Relaxed surfaces of ThRu2SiP (P4/mmm)

Miller indices refer to the conventional cell with roughly a = 4.1 Å, c = 9.9 Å. A slab's termination, or an adsorbate's site, needn't be the most stable one. Unless it was free, the lattice is the bulk crystal's, which may come from another functional.

A (001) slab with N added as an adsorbate (NP4Ru8Si4Th4), relaxed in RPBE with the first 12 atoms held:
21
Lattice="4.1672 4.1672 0 -4.1672 4.1672 0 0 0 24.2476" pbc="T T F"
P 0 0 6.747
P 0 4.167 6.747
Ru 0 2.084 7.763
Ru -2.084 4.167 7.763
Ru 2.084 4.167 7.763
Ru 0 6.251 7.763
Si -2.084 2.084 8.93
Si 2.084 2.084 8.93
Th 0 0 10.214
Th 0 4.167 10.214
Si -2.084 2.084 11.498
Si 2.084 2.084 11.498
Ru 0 2.026 12.705
Ru -2.093 4.156 12.807
Ru 2.093 4.156 12.807
Ru 0 6.263 12.859
P 0 4.188 13.889
P 0 0.017 14.103
Th -1.907 2.228 15.002
Th 1.907 2.228 15.002
N 0 3.611 15.556

A (001) slab with N added as an adsorbate (NP4Ru8Si4Th4), relaxed in RPBE with the first 12 atoms held:
21
Lattice="4.1672 4.1672 0 -4.1672 4.1672 0 0 0 24.2476" pbc="T T F"
P 0 0 6.747
P 0 4.167 6.747
Ru 0 2.084 7.763
Ru -2.084 4.167 7.763
Ru 2.084 4.167 7.763
Ru 0 6.251 7.763
Si -2.084 2.084 8.93
Si 2.084 2.084 8.93
Th 0 0 10.214
Th 0 4.167 10.214
Si -2.084 2.084 11.498
Si 2.084 2.084 11.498
Ru -0.006 2.049 12.751
Ru -2.118 4.162 12.751
Ru 2.096 4.163 12.834
Ru -0.004 6.263 12.834
P 0.014 4.181 13.891
P 0.007 0.007 14.107
Th 2.062 2.062 14.955
Th -1.901 2.266 15.029
N -0.28 3.887 15.568

A (001) slab with N added as an adsorbate (NP4Ru8Si4Th4), relaxed in RPBE with the first 12 atoms held:
21
Lattice="4.1672 4.1672 0 -4.1672 4.1672 0 0 0 24.2476" pbc="T T F"
P 0 0 6.747
P 0 4.167 6.747
Ru 0 2.084 7.763
Ru -2.084 4.167 7.763
Ru 2.084 4.167 7.763
Ru 0 6.251 7.763
Si -2.084 2.084 8.93
Si 2.084 2.084 8.93
Th 0 0 10.214
Th 0 4.167 10.214
Si -2.084 2.084 11.498
Si 2.084 2.084 11.498
Ru -2.084 4.167 12.697
Ru 0 2.084 12.753
Ru 2.084 4.167 12.779
Ru 0 6.251 12.753
P -4.086 4.167 13.895
P -0.081 4.167 13.895
Th 2.084 2.383 15.171
Th 2.084 5.951 15.171
N 2.084 4.167 16.338
